Relaxed structures from a DFT study of CF2 adsorbed on Si0.5Ge0.5(100), with OH on each dimer's Si and H on its Ge, on alternate sides of the row

They can include metastable forms and reference structures, such as a clean host or a free molecule. Learned potentials proposed many of the starting structures, and made any amorphous part.

A slab (CF2Ge28H24O4Si28), relaxed in r2SCAN+rVV10 with the first 32 atoms held:
87
Lattice="11.0667 0 0 0 11.0667 0 0 0 28" pbc="T T F"
H 3.598 0.842 5.015
H 9.121 0.841 5.006
H 4.704 1.916 5.021
H 10.257 1.954 5.036
H 0.807 3.582 5.037
H 6.372 3.599 5.017
H 1.93 4.685 5.029
H 7.483 4.721 5.046
H 9.133 6.326 5.044
H 3.584 6.371 5
H 4.724 7.489 5.036
H 10.237 7.505 5.044
H 0.831 9.102 5.049
H 6.342 9.119 5.042
H 1.928 10.234 5.017
H 7.467 10.225 5.018
Ge 2.767 0 5.959
Ge 8.3 0 5.959
Si 0 2.767 5.959
Ge 5.533 2.767 5.959
Ge 2.767 5.533 5.959
Si 8.3 5.533 5.959
Si 0 8.3 5.959
Si 5.533 8.3 5.959
Si 1.383 1.383 7.343
Ge 6.917 1.383 7.343
Si 4.15 4.15 7.343
Ge 9.683 4.15 7.343
Si 1.383 6.917 7.343
Si 6.917 6.917 7.343
Ge 4.15 9.683 7.343
Ge 9.683 9.683 7.343
Si 2.722 2.805 8.672
Si 0.049 5.516 8.705
Ge 5.539 5.526 8.72
Ge 2.755 8.274 8.741
Si 8.261 8.305 8.687
Si 5.547 11.051 8.717
Ge 11.062 0.046 8.76
Ge 8.331 2.74 8.789
Ge 4.123 1.397 9.993
Ge 9.659 6.898 9.994
Si 1.362 4.121 10.128
Si 6.935 4.158 10.069
Si 1.395 9.7 10.051
Si 9.714 1.397 10.231
Ge 4.165 6.911 10.212
Ge 6.916 9.675 10.163
Ge 5.53 2.787 11.393
Si 8.276 5.541 11.37
Ge 11.043 8.345 11.372
Si 2.758 11.061 11.353
Ge 8.335 0.005 11.646
Si 0.024 2.771 11.58
Ge 2.74 5.468 11.597
Si 5.56 8.292 11.611
Si 1.451 1.299 12.821
Si 6.983 6.84 12.849
Si 4.121 9.769 12.789
Ge 9.626 4.236 12.869
Ge 1.272 6.933 12.894
Si 9.755 9.609 12.934
Ge 6.83 1.445 12.959
Ge 4.227 4.101 12.982
Ge 2.249 8.873 13.97
Si 4.992 0.433 14.117
Ge 3.26 2.177 14.14
Ge 8.783 7.779 14.137
Si 0.467 10.628 14.09
Ge 7.762 3.343 14.188
Si 6.054 5.115 14.189
Si 10.515 6.044 14.165
H 3.211 8.044 15.339
H 2.819 2.488 15.584
H 8.187 2.98 15.62
H 8.358 8.153 15.562
O 5.314 10.886 15.621
O 0.024 11.034 15.627
O 5.748 5.547 15.732
O 10.869 5.596 15.708
F 2.621 6.064 15.663
H 5.044 6.241 15.9
H 0.713 5.72 15.998
H 0.613 0.542 16.124
C 3.413 7.107 16.107
H 5.797 0.375 16.239
F 2.892 7.451 17.287

A slab (CF2Ge28H24O4Si28), relaxed in r2SCAN+rVV10 with the first 32 atoms held:
87
Lattice="11.0667 0 0 0 11.0667 0 0 0 28" pbc="T T F"
H 3.598 0.842 5.015
H 9.121 0.841 5.006
H 4.704 1.916 5.021
H 10.257 1.954 5.036
H 0.807 3.582 5.037
H 6.372 3.599 5.017
H 1.93 4.685 5.029
H 7.483 4.721 5.046
H 9.133 6.326 5.044
H 3.584 6.371 5
H 4.724 7.489 5.036
H 10.237 7.505 5.044
H 0.831 9.102 5.049
H 6.342 9.119 5.042
H 1.928 10.234 5.017
H 7.467 10.225 5.018
Ge 2.767 0 5.959
Ge 8.3 0 5.959
Si 0 2.767 5.959
Ge 5.533 2.767 5.959
Ge 2.767 5.533 5.959
Si 8.3 5.533 5.959
Si 0 8.3 5.959
Si 5.533 8.3 5.959
Si 1.383 1.383 7.343
Ge 6.917 1.383 7.343
Si 4.15 4.15 7.343
Ge 9.683 4.15 7.343
Si 1.383 6.917 7.343
Si 6.917 6.917 7.343
Ge 4.15 9.683 7.343
Ge 9.683 9.683 7.343
Si 2.728 2.809 8.673
Si 0.048 5.517 8.705
Ge 5.533 5.532 8.721
Ge 2.753 8.277 8.744
Si 8.256 8.303 8.686
Si 5.548 11.051 8.717
Ge 0.001 0.039 8.759
Ge 8.334 2.737 8.786
Ge 4.113 1.384 9.993
Ge 9.669 6.913 9.993
Si 1.377 4.137 10.128
Si 6.933 4.159 10.058
Si 1.395 9.697 10.063
Si 9.718 1.393 10.221
Ge 4.163 6.917 10.221
Ge 6.902 9.663 10.163
Ge 5.527 2.792 11.381
Si 8.268 5.551 11.353
Ge 11.05 8.334 11.39
Si 2.759 11.059 11.364
Si 0.059 2.753 11.551
Ge 2.728 5.501 11.624
Si 5.526 8.312 11.638
Ge 8.35 11.042 11.621
Si 1.451 1.292 12.829
Ge 9.675 4.239 12.804
Si 6.985 6.856 12.844
Si 4.064 9.767 12.84
Ge 6.815 1.381 12.913
Si 9.78 9.63 12.941
Ge 4.203 4.077 12.977
Ge 1.293 6.993 12.95
Ge 7.766 3.329 14.011
Si 4.983 0.426 14.138
Si 6.024 5.119 14.132
Si 10.523 6.032 14.136
Ge 8.801 7.786 14.119
Ge 2.247 8.9 14.15
Si 0.492 10.631 14.145
Ge 3.25 2.167 14.163
H 8.741 2.522 15.365
H 2.819 2.518 15.592
H 8.368 8.126 15.558
H 2.671 8.539 15.581
O 5.349 10.94 15.645
O 10.823 5.436 15.65
O 5.588 5.529 15.67
O 0.186 11.059 15.691
F 8.085 0.611 15.887
H 10.558 0.693 15.866
H 6.164 0.195 16.045
H 6.147 6.151 16.143
C 8.978 1.623 16.172
H 0.207 6.007 16.278
F 8.613 2.075 17.373

A slab (Ge28H24O4Si28), relaxed in r2SCAN+rVV10 with the first 32 atoms held:
84
Lattice="11.0667 0 0 0 11.0667 0 0 0 28" pbc="T T F"
H 3.598 0.842 5.015
H 9.121 0.841 5.006
H 4.704 1.916 5.021
H 10.257 1.954 5.036
H 0.807 3.582 5.037
H 6.372 3.599 5.017
H 1.93 4.685 5.029
H 7.483 4.721 5.046
H 9.133 6.326 5.044
H 3.584 6.371 5
H 4.724 7.489 5.036
H 10.237 7.505 5.044
H 0.831 9.102 5.049
H 6.342 9.119 5.042
H 1.928 10.234 5.017
H 7.467 10.225 5.018
Ge 2.767 0 5.959
Ge 8.3 0 5.959
Si 0 2.767 5.959
Ge 5.533 2.767 5.959
Ge 2.767 5.533 5.959
Si 8.3 5.533 5.959
Si 0 8.3 5.959
Si 5.533 8.3 5.959
Si 1.383 1.383 7.343
Ge 6.917 1.383 7.343
Si 4.15 4.15 7.343
Ge 9.683 4.15 7.343
Si 1.383 6.917 7.343
Si 6.917 6.917 7.343
Ge 4.15 9.683 7.343
Ge 9.683 9.683 7.343
Si 2.722 2.808 8.674
Si 0.047 5.517 8.703
Ge 5.538 5.529 8.721
Ge 2.755 8.275 8.741
Si 8.257 8.305 8.689
Si 5.547 11.05 8.715
Ge 0.001 0.042 8.761
Ge 8.334 2.738 8.787
Ge 4.116 1.389 9.988
Ge 9.662 6.904 9.991
Si 1.365 4.132 10.131
Si 6.936 4.159 10.064
Si 1.398 9.696 10.059
Si 9.718 1.396 10.225
Ge 4.165 6.913 10.217
Ge 6.905 9.671 10.166
Ge 5.53 2.781 11.377
Si 8.282 5.539 11.364
Ge 11.051 8.326 11.373
Si 2.771 11.054 11.358
Si 0.036 2.766 11.571
Ge 2.729 5.491 11.611
Si 5.539 8.302 11.63
Ge 8.34 11.063 11.63
Si 1.454 1.292 12.812
Si 6.986 6.842 12.842
Si 4.084 9.76 12.832
Ge 6.83 1.431 12.934
Ge 9.636 4.227 12.856
Ge 1.288 6.977 12.93
Si 9.767 9.612 12.917
Ge 4.221 4.091 12.963
Si 5.003 0.429 14.113
Ge 3.264 2.169 14.134
Si 6.074 5.079 14.137
Si 10.524 6.032 14.142
Ge 8.797 7.78 14.119
Ge 2.254 8.885 14.113
Si 0.487 10.61 14.076
Ge 7.776 3.317 14.162
H 2.828 2.491 15.578
H 8.178 2.976 15.607
H 8.372 8.144 15.551
H 2.655 8.54 15.562
O 5.37 10.929 15.629
O 0.013 11.052 15.604
O 5.775 5.473 15.72
O 10.864 5.484 15.669
H 5.35 6.318 15.887
H 0.582 0.609 16.065
H 5.904 0.434 16.187
H 0.087 6.135 16.313
